Relaxed point defects in LaPSeSr (P4/mmm)

Each is one defect in a periodic cell, named by the atoms that it adds and removes. Nearby atoms may have rearranged, and its site needn't be the most stable one. Unless it was free, the lattice is the bulk crystal's, which may come from another functional.

One Se vacancy (La12P12Se11Sr12, charge +2), loosely relaxed in r2SCAN:
47
Lattice="-4.3354 -8.6709 -6.2119 4.3354 -8.6709 6.2119 -8.6709 4.3354 6.2119" pbc="T T T"
Sr -6.589 -6.412 -3.112
La -0.005 -12.989 0.008
La -4.351 -12.945 -0.015
P -2.201 -10.862 -0.033
La -8.658 -8.644 -0.021
La -0.008 -8.63 -0.002
P -6.468 -6.599 -0.042
P -2.205 -6.587 -0.033
La -8.693 -4.277 0.013
La -4.349 -4.32 -0.014
P -6.5 -2.232 0.004
P -2.135 -2.197 0.023
La -4.332 -8.635 0.23
Se 0.002 -13.057 3.102
Se -4.349 -12.974 3.105
Sr -6.505 -10.831 3.104
Sr -2.146 -10.841 3.127
Sr 2.144 -10.843 3.084
Se -8.66 -8.693 3.101
Se 0.002 -8.666 3.103
Sr -10.752 -6.581 3.107
Sr -6.53 -6.495 3.118
Sr -2.148 -6.492 3.117
Sr 2.146 -6.491 3.08
Se -4.356 -4.36 3.084
Se -8.722 -4.327 3.101
Se -0.002 -4.277 3.106
Sr -6.503 -2.165 3.101
Sr -2.256 -2.244 3.086
Sr -10.756 -2.079 3.117
Se -8.646 0.03 3.124
Se -4.284 0.001 3.104
Se -4.331 -8.663 3.164
P -6.542 -10.92 6.25
La -4.315 -8.607 6.243
La 0.002 -8.634 6.203
P -6.509 -6.571 6.207
P 2.21 -6.594 6.246
P -2.157 -6.541 6.21
La -4.36 -4.301 6.173
P -6.501 -2.215 6.204
P -2.142 -2.186 6.17
La -8.651 0.064 6.222
P -6.521 2.158 6.245
Sr -2.141 -6.502 9.296
Se -4.339 -4.337 9.255
La -4.342 -4.304 12.192

One P vacancy (La12P11Se12Sr12, charge +3), relaxed in r2SCAN:
47
Lattice="-4.3354 -8.6709 -6.2119 4.3354 -8.6709 6.2119 -8.6709 4.3354 6.2119" pbc="T T T"
Se -4.313 -8.65 -3.161
Sr -6.495 -6.509 -3.148
Sr -2.166 -6.502 -2.92
P -2.092 -15.179 -0.004
La -0.218 -12.791 -0.007
P -2.19 -10.799 -0.004
La -4.334 -8.669 -0.007
P -6.477 -6.539 -0.009
P -2.171 -6.499 0.029
P -10.838 -6.424 -0.004
La -8.447 -4.549 -0.005
La -4.322 -4.345 0.009
P -2.2 -2.201 -0.017
La -0.209 -0.215 -0.016
Sr -6.5 -10.838 2.907
Se -4.353 -12.978 3.145
Se 0.022 -13.032 3.053
Sr -2.171 -10.83 3.137
Se -8.646 -8.694 3.144
Se -4.354 -8.689 3.148
Se 0.003 -8.668 3.101
Sr -10.836 -6.49 3.067
Sr -6.501 -6.513 3.132
Sr -2.159 -6.494 3.094
Sr 2.175 -6.502 3.121
Se -8.692 -4.309 3.055
Se -4.339 -4.339 3.096
Se 0.009 -4.329 3.102
Sr -6.505 -2.165 3.079
Sr -2.173 -2.174 3.104
Se -8.69 -0.016 3.06
Se -4.334 0.001 3.097
P -2.243 -10.831 6.204
La 0.002 -8.67 6.206
La -4.123 -8.452 6.216
P -6.502 -6.578 6.204
P -2.132 -6.466 6.216
La -8.649 -4.298 6.226
La -4.362 -4.295 6.19
La -0.007 -4.324 6.188
P -6.501 -2.166 6.207
P -2.161 -2.169 6.17
La -8.638 -0.036 6.22
La -4.352 -0.034 6.183
Sr -6.51 -6.513 9.277
Sr -2.157 -6.491 9.347
Se -4.313 -4.317 9.35

One Sr vacancy (La12P12Se12Sr11, charge -2), relaxed in r2SCAN:
47
Lattice="-4.3354 -8.6709 -6.2119 4.3354 -8.6709 6.2119 -8.6709 4.3354 6.2119" pbc="T T T"
Sr -2.17 -10.782 -3.105
Se -4.352 -8.685 -3.112
Sr -6.445 -6.498 -3.101
La -4.29 -8.571 -0.054
La -0.059 -8.581 -0.062
La -4.312 -4.328 -0.066
La -0.045 -4.319 -0.061
La -4.336 -12.954 0
P -2.158 -10.887 -0.007
La -8.677 -8.617 -0.001
P -6.499 -6.563 -0.012
P -6.491 -2.219 0.009
P -2.17 -2.217 -0.007
La 0.033 -12.992 0.057
P -2.154 -6.538 0.131
La -8.72 -4.238 0.057
Se -4.326 -13.012 3.097
Se -0.019 -12.982 3.099
Sr -6.505 -10.835 3.073
Sr -2.165 -10.833 3.106
Se -8.682 -8.661 3.097
Se -4.337 -8.669 3.104
Se 0.017 -8.67 3.112
Sr -6.506 -6.5 3.101
Sr -2.17 -6.502 3.134
Se -8.651 -4.353 3.106
Se -4.344 -4.323 3.109
Se 0.012 -4.329 3.109
Sr -6.56 -2.165 3.096
Sr -2.164 -2.165 3.093
Se -8.654 0.019 3.107
Se -4.333 0.005 3.104
P -6.499 -10.885 6.078
La -0.011 -8.638 6.205
P -6.487 -6.558 6.217
P -2.158 -6.555 6.224
P 2.166 -6.557 6.211
La -4.354 -4.295 6.207
P -6.496 -2.214 6.21
P -2.166 -2.229 6.197
P -6.493 2.122 6.217
La -8.629 -12.918 6.267
La -4.378 -8.671 6.261
Sr -6.504 -6.555 9.315
Sr -2.175 -6.498 9.328
Se -4.353 -4.336 9.312
Sr -6.503 -2.161 9.315

One La vacancy (La11P12Se12Sr12, charge -3), loosely relaxed in r2SCAN:
47
Lattice="-4.3354 -8.6709 -6.2119 4.3354 -8.6709 6.2119 -8.6709 4.3354 6.2119" pbc="T T T"
Sr -6.477 -6.54 -3.158
Sr -2.196 -6.528 -3.145
Se -4.336 -8.673 -2.988
La -4.322 -12.999 0.001
P -2.141 -10.827 0.007
La -4.333 -8.658 -0.016
La -0.004 -8.674 -0.002
P -6.506 -6.51 0.005
P -2.126 -6.522 0.003
La -8.788 -4.339 -0.002
La -4.374 -4.348 -0.007
La -0.022 -4.232 -0.002
P -2.318 -2.327 -0.018
P -6.506 -2.174 -0.004
Sr -2.139 -2.141 3.046
Se -4.335 -13.008 3.134
Se -0.007 -13.016 3.078
Sr -2.166 -10.841 3.104
Se -8.676 -8.68 3.127
Se -4.335 -8.674 3.111
Se 0.005 -8.671 3.11
Sr -10.868 -6.474 3.058
Sr -6.51 -6.513 3.106
Sr -2.163 -6.498 3.098
Se -8.674 -4.338 3.098
Se -4.339 -4.339 3.099
Se 0.006 -4.331 3.081
Sr -6.504 -2.168 3.099
Se -8.665 0.004 3.129
Se -4.336 -0.002 3.074
Sr -6.535 -10.873 3.157
P -6.347 -10.685 6.222
La -8.655 -8.779 6.209
La -4.298 -8.658 6.216
La 0.111 -8.672 6.211
P -6.541 -6.489 6.201
P -2.159 -6.507 6.198
P 2.021 -6.369 6.204
La -4.335 -4.351 6.226
P -6.527 -2.194 6.196
P -2.165 -2.17 6.207
La -4.353 -0.012 6.208
P -6.359 2.025 6.211
Se -4.337 -4.341 9.195
Sr -6.477 -6.484 9.349
Sr -2.195 -6.47 9.361
Sr -6.471 -2.201 9.358

One interstitial P atom (La12P13Se12Sr12, charge +1), loosely relaxed in r2SCAN:
49
Lattice="-4.3354 -8.6709 -6.2119 4.3354 -8.6709 6.2119 -8.6709 4.3354 6.2119" pbc="T T T"
Sr -2.171 -10.816 -3.087
Se -4.358 -8.682 -3.1
Sr -6.488 -6.482 -3.064
Sr -2.217 -6.488 -3.041
La -4.331 -12.983 0.008
P -6.459 -10.81 0.011
P -2.216 -10.667 0.019
La -4.36 -8.674 0.03
P -10.778 -6.543 -0.017
P -6.52 -6.422 -0.008
P -2.18 -6.441 0.022
La -8.653 -4.42 0.007
La -4.352 -4.385 0.014
P -2.235 -2.207 0.012
P -2.01 -15.031 0.083
La -0.007 -12.596 0.053
La 0.006 -0.424 0.061
Se -8.656 -8.498 2.976
Se -4.356 -12.986 3.116
Se -0.024 -12.955 3.123
Sr -6.599 -10.83 3.114
Sr -2.205 -10.793 3.138
Sr 2.174 -10.845 3.123
Se -4.381 -8.66 3.14
Se 0.034 -8.645 3.121
Sr -2.161 -6.506 3.121
Sr -6.493 -6.443 3.104
Se 0.039 -4.364 3.119
Se -8.697 -4.294 3.097
Se -4.319 -4.324 3.094
Sr -6.5 -2.167 3.112
Sr -2.157 -2.202 3.133
Se -8.684 -0.026 3.098
Se -4.295 -0.018 3.074
P -8.672 -10.821 5.37
P -2.233 -10.763 6.222
La -0.029 -8.776 6.22
La -4.332 -8.625 6.222
P -2.103 -6.474 6.199
P -6.464 -6.354 6.204
La -4.292 -4.367 6.204
La -8.658 -4.271 6.226
P -6.482 -2.114 6.207
La -8.646 -0.118 6.219
La -4.31 -0.05 6.199
P -6.681 -10.739 6.322
Se -4.304 -4.5 9.194
Sr -2.131 -6.554 9.302
Sr -6.379 -2.164 9.314

One interstitial P atom (La12P13Se12Sr12, charge -1), loosely relaxed in r2SCAN:
49
Lattice="-4.3354 -8.6709 -6.2119 4.3354 -8.6709 6.2119 -8.6709 4.3354 6.2119" pbc="T T T"
Sr -2.166 -10.801 -3.094
Se -4.36 -8.677 -3.085
Sr -6.502 -6.478 -3.1
Sr -2.203 -6.482 -3.076
P -2.184 -15.157 0.039
La -4.325 -12.972 0.014
P -6.486 -10.841 0.012
P -2.233 -10.716 0.016
La -8.648 -8.67 -0.004
La -4.36 -8.637 0.031
La 0.006 -8.586 0.016
P -6.498 -6.45 -0.02
P -2.171 -6.488 0.008
La 0.011 -4.399 0.015
La -8.696 -4.344 -0.003
La -4.358 -4.32 0.01
P -2.21 -2.259 0.009
La -0.007 -12.615 0.066
La 0.006 -0.357 0.069
Se -8.661 -8.492 2.989
Se -4.355 -12.974 3.112
Se -0.03 -12.963 3.115
Sr -6.616 -10.828 3.144
Sr -2.202 -10.781 3.144
Sr 2.168 -10.847 3.118
Se -4.382 -8.653 3.126
Se 0.036 -8.643 3.105
Sr -2.156 -6.499 3.121
Sr -6.495 -6.437 3.095
Se -8.685 -4.289 3.105
Se -4.323 -4.323 3.095
Se 0.047 -4.346 3.117
Sr -6.495 -2.154 3.108
Sr -2.165 -2.202 3.134
Se -8.675 -0.012 3.111
Se -4.299 -0.009 3.084
P -8.657 -10.823 5.49
P -2.191 -10.81 6.218
La 0.009 -8.695 6.209
La -4.338 -8.619 6.222
P -2.131 -6.523 6.193
P -6.457 -6.39 6.197
La -4.294 -4.334 6.212
P -6.491 -2.162 6.211
P -6.457 2.077 6.191
P -6.486 -10.819 6.274
Se -4.313 -4.491 9.203
Sr -2.132 -6.54 9.292
Sr -6.369 -2.161 9.349

One interstitial P atom (La12P13Se12Sr12, charge +2, atomic moments summing to 0.5 μB), loosely relaxed in r2SCAN:
49
Lattice="-4.3354 -8.6709 -6.2119 4.3354 -8.6709 6.2119 -8.6709 4.3354 6.2119" pbc="T T T"
Sr -6.516 -6.456 -3.134
Se -4.49 -8.639 -2.996
P -10.837 -6.245 -0.1
La -8.221 -4.305 -0.094
P -2.255 -15.05 -0.03
La -4.374 -12.916 -0.042
La -0.078 -12.907 -0.02
P -2.152 -10.813 -0.01
La -8.593 -8.675 -0.006
La -4.304 -8.663 0.004
P -6.43 -6.531 0.004
P -2.138 -6.469 -0.002
La -4.26 -4.344 -0.018
La -0.06 -4.346 -0.018
P -2.233 -2.188 -0.023
P -10.843 -4.306 0.887
Sr -6.519 -10.824 3.039
Se 0.017 -13.017 3.076
Se -4.315 -12.941 3.079
Sr -2.118 -10.788 3.072
Se -4.319 -8.671 3.135
Se -8.674 -8.612 3.097
Se 0.026 -8.615 3.103
Sr -6.461 -6.506 3.115
Sr -2.157 -6.46 3.086
Sr -10.824 -6.364 3.115
Se -4.334 -4.313 3.087
Se 0.001 -4.24 3.068
Sr -10.824 -2.232 3.118
Sr -6.461 -2.093 3.104
Sr -2.217 -2.132 3.093
Se -8.675 0.027 3.1
Se -4.358 0.09 3.111
Se -8.485 -4.296 3.22
P -6.53 -11.027 6.13
La 3.887 -8.612 6.086
P -2.097 -10.735 6.193
La -4.275 -8.575 6.209
La -0.072 -8.58 6.197
P -6.492 -6.552 6.206
P -2.194 -6.455 6.184
La -8.624 -4.298 6.208
La -4.362 -4.279 6.171
P -2.203 -2.13 6.202
P -6.491 -2.041 6.199
Sr -2.187 -6.414 9.242
Sr -6.53 -6.506 9.273
Se -4.399 -4.29 9.273
Sr -6.529 -2.067 9.267

One interstitial Sr atom (La12P12Se12Sr13, charge +2), loosely relaxed in r2SCAN:
49
Lattice="-4.3354 -8.6709 -6.2119 4.3354 -8.6709 6.2119 -8.6709 4.3354 6.2119" pbc="T T T"
Sr -6.478 -6.516 -3.153
Se -4.375 -8.691 -3.019
Sr -2.155 -6.276 -2.879
Sr -2.148 -11.13 -2.829
La -8.243 -4.298 -0.225
La 0.027 -12.985 0.041
La -8.638 -8.676 -0.016
La 0.022 -8.623 0.045
P -6.444 -6.539 -0.026
La -4.266 -4.296 0.039
P -6.435 -2.181 -0.009
P -2.182 -2.184 -0.027
P -2.157 -10.907 0.072
La -4.308 -8.657 0.063
P -2.158 -6.536 0.067
Sr -10.849 -4.445 1.454
Se -4.288 -13.006 3.071
Se -0.025 -12.983 3.131
Sr -6.483 -10.862 3.098
Sr -2.135 -10.791 3.099
Sr 2.135 -10.83 3.061
Se -8.618 -8.727 3.119
Se -4.342 -8.685 3.126
Se 0.003 -8.642 3.115
Sr -6.486 -6.522 3.106
Sr -2.203 -6.51 3.142
Se -0.061 -4.357 3.117
Se -4.352 -4.326 3.091
Sr -2.196 -2.167 3.103
Sr -6.488 -2.127 3.114
Se -4.318 0.023 3.09
Se -8.65 0.05 3.113
Se -8.618 -4.335 3.163
La 3.924 -8.581 5.94
P -6.497 -10.813 6.164
La -4.362 -8.607 6.222
La -0.103 -8.599 6.209
P -6.517 -6.55 6.202
P -2.203 -6.528 6.234
P 2.087 -6.504 6.163
La -4.365 -4.289 6.16
La -0.064 -4.293 6.218
P -6.513 -2.212 6.193
P -2.176 -2.208 6.212
La -8.643 0.04 6.231
P -6.466 1.956 6.155
Se -4.367 -4.325 9.247
Sr -6.539 -2.141 9.238
Sr -2.159 -6.486 9.325

Se in place of one P atom (La12P11Se13Sr12, charge +1), loosely relaxed in r2SCAN:
48
Lattice="-4.3354 -8.6709 -6.2119 4.3354 -8.6709 6.2119 -8.6709 4.3354 6.2119" pbc="T T T"
Se -4.325 -8.664 -3.126
Sr -6.501 -6.505 -3.123
Sr -2.163 -6.501 -3.057
La -4.341 -12.97 -0.014
La -0.066 -12.899 -0.01
P -2.179 -10.875 -0.005
La -8.669 -8.646 -0.012
La -4.325 -8.635 -0.006
P -6.507 -6.547 -0.005
P -2.174 -6.548 0.002
La -8.573 -4.384 -0.005
La -4.319 -4.296 -0.004
P -6.522 -2.217 -0.007
P -2.17 -2.213 -0.01
La -0.082 -0.053 -0.01
Sr -6.499 -10.834 3.044
Se -4.337 -12.999 3.115
Se 0.009 -13.012 3.085
Sr -2.164 -10.835 3.108
Se -8.662 -8.676 3.113
Se -4.335 -8.673 3.114
Se 0.003 -8.669 3.1
Sr -10.836 -6.502 3.091
Sr -6.499 -6.503 3.111
Sr -2.162 -6.498 3.098
Se -8.674 -4.33 3.085
Se -4.331 -4.334 3.098
Se 0.005 -4.332 3.097
Sr -6.499 -2.168 3.095
Sr -2.166 -2.167 3.101
Se -8.67 -0.003 3.083
Se -4.332 0 3.101
Se -6.506 -10.884 6.206
La -4.267 -8.565 6.207
La 0.006 -8.632 6.205
P -6.506 -6.569 6.205
P 2.185 -6.555 6.206
P -2.163 -6.539 6.209
La -8.657 -4.289 6.21
La -4.337 -4.289 6.2
P -6.508 -2.211 6.206
P -2.171 -2.215 6.199
La -8.644 0.033 6.2
P -6.504 2.138 6.206
Sr -6.502 -6.502 9.299
Sr -2.162 -6.503 9.317
Se -4.324 -4.329 9.327
Sr -6.502 -2.167 9.313

Se in place of one Sr atom (La12P12Se13Sr11, charge +2), loosely relaxed in r2SCAN:
48
Lattice="-4.3354 -8.6709 -6.2119 4.3354 -8.6709 6.2119 -8.6709 4.3354 6.2119" pbc="T T T"
Se -4.282 -8.607 -3.118
Sr -6.494 -6.494 -3.099
P -2.127 -15.18 0.021
La -4.355 -12.987 0.012
La -0.116 -12.879 0.049
P -6.48 -10.833 -0.001
P -2.178 -10.828 0.007
La -4.297 -8.618 0.007
La -0.042 -8.601 0
P -10.846 -6.485 0.012
P -6.495 -6.525 0.008
La -4.287 -4.377 -0.007
La -0.036 -4.401 0.005
P -6.541 -2.182 0.009
P -2.172 -2.181 0.003
La -0.115 -0.117 0.032
P -2.173 -6.514 0.079
La -8.553 -4.459 0.05
Se -10.848 -2.197 2.194
Sr -6.5 -10.829 3.024
Se -0.009 -13.005 3.119
Sr 2.154 -10.861 3.11
Sr -2.181 -10.831 3.134
Se 0.004 -8.674 3.121
Sr -10.832 -6.485 3.112
Sr -6.495 -6.512 3.134
Sr -2.163 -6.497 3.134
Sr 2.167 -6.5 3.135
Se -8.667 -4.338 3.12
Se -4.333 -4.327 3.119
Se 0.007 -4.319 3.129
Sr -6.514 -2.178 3.118
Sr -2.164 -2.162 3.116
Se -8.72 -0.059 3.098
Se -4.335 -0.001 3.118
Se -4.359 -12.997 3.155
Se -8.66 -8.682 3.151
Se -4.349 -8.683 3.158
La -0.005 -8.673 6.219
P -6.488 -6.546 6.226
P -2.148 -6.499 6.231
La -4.358 -4.303 6.21
P -6.493 -2.17 6.223
La -4.351 -0.017 6.218
P -6.52 -10.851 6.28
La -4.232 -8.554 6.259
Sr -2.171 -6.507 9.346
Se -4.327 -4.331 9.354

Se in place of one Sr atom (La12P12Se13Sr11, charge -2), loosely relaxed in r2SCAN:
48
Lattice="-4.3354 -8.6709 -6.2119 4.3354 -8.6709 6.2119 -8.6709 4.3354 6.2119" pbc="T T T"
Sr -2.171 -10.806 -3.051
Se -4.378 -8.709 -3.089
Sr -6.474 -6.51 -3.059
La -4.288 -13.014 0.036
P -2.19 -10.855 0.035
La -0.019 -8.662 -0.005
La -8.669 -8.649 0.029
La -4.248 -8.621 -0.042
P -6.561 -6.493 0.029
La -4.307 -4.399 -0.019
La -0.006 -4.387 0.006
P -6.525 -2.151 0.041
P -2.23 -2.189 0.027
La 0.094 -13.072 0.134
P -10.854 -6.494 0.084
La -8.733 -4.248 0.141
La -0.058 -0.101 0.082
P -2.188 -6.497 0.163
Se -10.414 -1.806 1.598
Sr -6.495 -10.831 2.914
Se -4.311 -12.984 3.14
Sr 2.164 -10.927 3.136
Sr -2.174 -10.817 3.142
Se -8.683 -8.68 3.138
Se -4.335 -8.673 3.123
Sr -6.498 -6.535 3.135
Se -4.363 -4.336 3.142
Sr -6.59 -2.167 3.136
Sr -2.184 -2.19 3.121
Se -4.349 -0.009 3.143
Se -0.093 -12.967 3.183
Se 0.019 -8.679 3.156
Sr -2.168 -6.507 3.166
Sr 2.174 -6.514 3.158
Se -8.612 -4.438 3.21
Se 0.011 -4.347 3.16
Se -8.534 0.138 3.27
P -6.735 -11.009 5.73
La -0.01 -8.695 6.248
La -4.332 -4.349 6.228
P -2.216 -2.168 6.164
La -4.341 -8.687 6.29
P -6.527 -6.507 6.253
P -2.185 -6.493 6.267
P 2.127 -6.516 6.263
P -6.532 -2.179 6.262
Se -4.359 -4.347 9.331
Sr -2.126 -6.446 9.384

Se in place of one La atom (La11P12Se13Sr12, charge -1), loosely relaxed in r2SCAN:
48
Lattice="-4.3354 -8.6709 -6.2119 4.3354 -8.6709 6.2119 -8.6709 4.3354 6.2119" pbc="T T T"
Sr -2.205 -10.821 -3.16
Sr -6.456 -6.573 -3.075
Sr -2.22 -6.556 -3.046
Se -4.335 -8.702 -2.925
P -2.12 -15.076 0.046
La -4.329 -12.956 -0.002
P -2.167 -10.869 0.023
La -4.334 -8.663 0.021
La -0.009 -8.614 0.012
P -6.529 -6.553 0.025
P -2.142 -6.567 0.037
La -8.722 -4.44 0.001
La -4.369 -4.358 -0.013
La -0.005 -4.223 0.001
P -6.603 -2.261 0.004
P -2.341 -2.343 -0.016
Sr -2.112 -2.179 3.041
Se -4.335 -13.041 3.119
Se -0.014 -13.03 3.064
Sr -2.178 -10.857 3.13
Sr 2.183 -10.855 3.141
Se -8.666 -8.665 3.103
Se 0.028 -8.686 3.126
Sr -6.504 -6.516 3.106
Sr -2.151 -6.533 3.113
Se -8.684 -4.353 3.104
Se -4.325 -4.361 3.071
Se 0.044 -4.388 3.103
Sr -6.514 -2.194 3.091
Se -8.684 -0.039 3.12
Se -4.312 -0.049 3.068
Sr -6.594 -10.928 3.155
Se -4.359 -8.711 3.151
Se -8.645 -11.773 5.869
La -4.333 -4.312 6.143
La 0.053 -8.764 6.218
La -4.307 -8.598 6.226
La -8.663 -8.512 6.184
P -2.09 -6.639 6.193
P -6.488 -6.535 6.196
P -2.101 -2.263 6.213
P -6.512 -2.243 6.191
La -4.337 -0.023 6.195
P -6.352 1.98 6.2
P -6.537 -10.771 6.288
Se -4.318 -4.472 9.025
Sr -2.17 -6.54 9.339
Sr -6.389 -2.248 9.339

Se in place of one La atom (La11P12Se13Sr12, charge -3), loosely relaxed in r2SCAN:
48
Lattice="-4.3354 -8.6709 -6.2119 4.3354 -8.6709 6.2119 -8.6709 4.3354 6.2119" pbc="T T T"
Sr -6.432 -6.598 -3.226
Sr -2.244 -6.573 -3.183
Se -4.337 -8.754 -2.906
La -4.34 -12.987 -0.002
P -2.168 -10.847 0.017
La -4.338 -8.689 0.017
La -0.006 -8.657 -0.003
P -6.499 -6.556 -0.009
P -2.137 -6.552 -0.008
La -8.698 -4.432 -0.018
La -4.358 -4.363 -0.027
La -0.011 -4.269 -0.003
P -2.288 -2.367 -0.014
P -6.52 -2.231 -0.001
Sr -10.871 -6.508 3.039
Sr -2.134 -2.19 3.039
Se -4.326 -13.049 3.12
Se -0.013 -13.014 3.077
Sr -2.183 -10.862 3.12
Se -8.669 -8.677 3.106
Se -4.348 -8.701 3.128
Se 0.005 -8.708 3.09
Sr -6.505 -6.529 3.097
Sr -2.149 -6.532 3.094
Se -8.683 -4.368 3.099
Se -4.335 -4.372 3.075
Se 0.024 -4.375 3.084
Sr -6.513 -2.2 3.098
Se -4.326 -0.05 3.083
Se -8.681 -0.042 3.126
Sr -6.588 -10.931 3.206
Sr 2.195 -10.849 3.157
Se -8.51 -11.457 6.205
P -6.185 -10.731 6.227
La 0.026 -8.733 6.207
La -8.671 -8.621 6.201
La -4.296 -8.634 6.221
P -2.148 -6.577 6.188
P -6.516 -6.5 6.191
P 1.848 -6.472 6.192
La -4.335 -4.361 6.191
P -6.525 -2.226 6.199
P -2.175 -2.226 6.226
La -4.343 -0.06 6.197
P -6.346 1.981 6.201
Se -4.33 -4.434 9.117
Sr -2.179 -6.529 9.352
Sr -6.429 -2.253 9.396

P in place of one Se atom (La12P13Se11Sr12, charge -1), relaxed in r2SCAN:
48
Lattice="-4.3354 -8.6709 -6.2119 4.3354 -8.6709 6.2119 -8.6709 4.3354 6.2119" pbc="T T T"
La -4.332 -8.628 -6.074
Sr -2.211 -10.795 -3.112
P -4.335 -8.668 -3.109
Sr -6.46 -6.538 -3.108
Sr -2.209 -6.54 -3.111
La -4.338 -8.624 -0.145
La -4.334 -12.967 -0.002
La -0.004 -12.964 -0.004
P -2.148 -10.904 0.006
La -8.677 -8.621 0.002
P -6.518 -6.54 0.007
P -2.14 -6.544 0.005
La -8.678 -4.299 -0.007
La -4.336 -4.293 -0.006
La -0.007 -4.295 -0.002
P -6.502 -2.222 -0.001
P -2.178 -2.23 -0.007
Se -4.329 -13.011 3.103
Se 0.001 -12.979 3.103
Sr -6.505 -10.837 3.105
Sr -2.176 -10.83 3.094
Se -8.673 -8.658 3.107
Se -4.336 -8.672 3.099
Se 0.002 -8.667 3.104
Sr -6.492 -6.505 3.093
Sr -2.177 -6.506 3.096
Se 0.001 -4.356 3.104
Se -8.648 -4.336 3.106
Se -4.324 -4.324 3.104
Sr -6.501 -2.165 3.106
Sr -2.127 -2.126 3.107
Se -8.679 -0.007 3.1
Se -4.353 0.006 3.101
P -6.481 -10.877 6.204
La -4.347 -8.636 6.198
La -0.003 -8.62 6.212
P -6.496 -6.556 6.211
P -2.171 -6.56 6.212
P 2.156 -6.545 6.203
La -8.664 -4.292 6.205
La -4.337 -4.284 6.216
P -6.501 -2.221 6.213
P -2.171 -2.235 6.219
P -6.491 2.096 6.201
Sr -6.494 -6.495 9.324
Sr -2.177 -6.496 9.326
Se -4.333 -4.332 9.319
Sr -6.492 -2.168 9.325

P in place of one Sr atom (La12P13Se12Sr11, charge +1), relaxed in r2SCAN:
48
Lattice="-4.3354 -8.6709 -6.2119 4.3354 -8.6709 6.2119 -8.6709 4.3354 6.2119" pbc="T T T"
Se -4.179 -8.458 -3.182
Sr -6.547 -6.498 -3.119
La -0.099 -12.905 -0.007
P -2.201 -10.848 0.002
La -4.277 -8.611 0.034
P -6.522 -6.533 -0.005
La -4.275 -4.398 0.02
P -6.546 -2.208 -0.023
P -2.207 -2.188 -0.007
La -0.099 -0.106 -0.021
P -2.214 -6.523 0.109
La -8.575 -4.425 0.074
P -11.219 -2.203 2.351
Se 0.144 -13.215 3.039
Sr -6.517 -10.835 3.044
Sr -2.168 -10.865 3.115
Se -8.67 -8.689 3.127
Se -0.004 -8.714 3.102
Sr -10.828 -6.485 3.087
Sr -6.5 -6.501 3.125
Sr -2.161 -6.512 3.145
Sr 2.136 -6.506 3.102
Se -8.699 -4.337 3.092
Se -4.328 -4.322 3.114
Se -0.005 -4.306 3.111
Sr -6.549 -2.182 3.093
Sr -2.161 -2.158 3.098
Se -8.691 -0.021 3.093
Se -4.336 -0.018 3.104
Se -4.368 -12.99 3.155
Se -4.353 -8.709 3.164
La -0.01 -8.686 6.201
P -6.539 -6.547 6.206
P -2.188 -6.509 6.242
P 2.135 -6.523 6.208
La -8.693 -4.274 6.163
La -4.349 -4.316 6.203
La -0.01 -4.322 6.206
P -6.521 -2.183 6.214
P -2.182 -2.167 6.198
La -8.684 -0.057 6.162
La -4.343 -0.018 6.202
P -6.544 2.169 6.214
La -4.251 -8.586 6.284
P -6.639 -10.866 6.494
Sr -6.494 -6.541 9.292
Sr -2.182 -6.518 9.341
Se -4.338 -4.323 9.336

P in place of one Sr atom (La12P13Se12Sr11, charge -1, atomic moments summing to 0.9 μB), loosely relaxed in r2SCAN:
48
Lattice="-4.3354 -8.6709 -6.2119 4.3354 -8.6709 6.2119 -8.6709 4.3354 6.2119" pbc="T T T"
Sr -2.175 -10.783 -3.072
Se -4.381 -8.696 -3.083
Sr -6.467 -6.501 -3.074
P -2.184 -15.177 0.039
La -4.342 -13 0.022
P -2.198 -10.844 0.031
La -8.675 -8.663 0.02
La -4.28 -8.599 -0.034
La -0.036 -8.612 -0.007
P -6.526 -6.509 0.032
La -4.285 -4.38 -0.026
La -0.03 -4.379 -0.008
P -6.523 -2.177 0.044
P -2.189 -2.165 0.027
La -0.058 -12.927 0.091
P -10.852 -6.485 0.052
P -2.18 -6.508 0.149
La -8.64 -4.344 0.114
La -0.046 -0.051 0.092
P -10.491 -2.242 1.655
Sr -6.508 -10.833 2.949
Se -4.332 -12.992 3.144
Se -0.034 -12.984 3.133
Sr 2.161 -10.888 3.139
Se -8.688 -8.67 3.134
Se -4.333 -8.691 3.15
Se -4.354 -4.332 3.138
Se 0.012 -4.331 3.144
Sr -6.566 -2.17 3.136
Sr -2.183 -2.18 3.122
Se -4.347 0.002 3.139
Sr -2.171 -10.829 3.156
Se 0.01 -8.672 3.152
Sr -6.478 -6.544 3.151
Sr -2.172 -6.503 3.163
Sr 2.167 -6.504 3.151
Se -8.586 -4.433 3.198
Se -8.61 0.078 3.192
P -6.654 -10.818 5.865
La -0.009 -8.672 6.245
La -4.349 -4.325 6.232
P -2.187 -2.179 6.185
La -4.319 -8.657 6.333
P -6.51 -6.535 6.268
P -2.189 -6.516 6.262
P -6.517 -2.171 6.254
Sr -2.153 -6.469 9.374
Se -4.351 -4.333 9.352
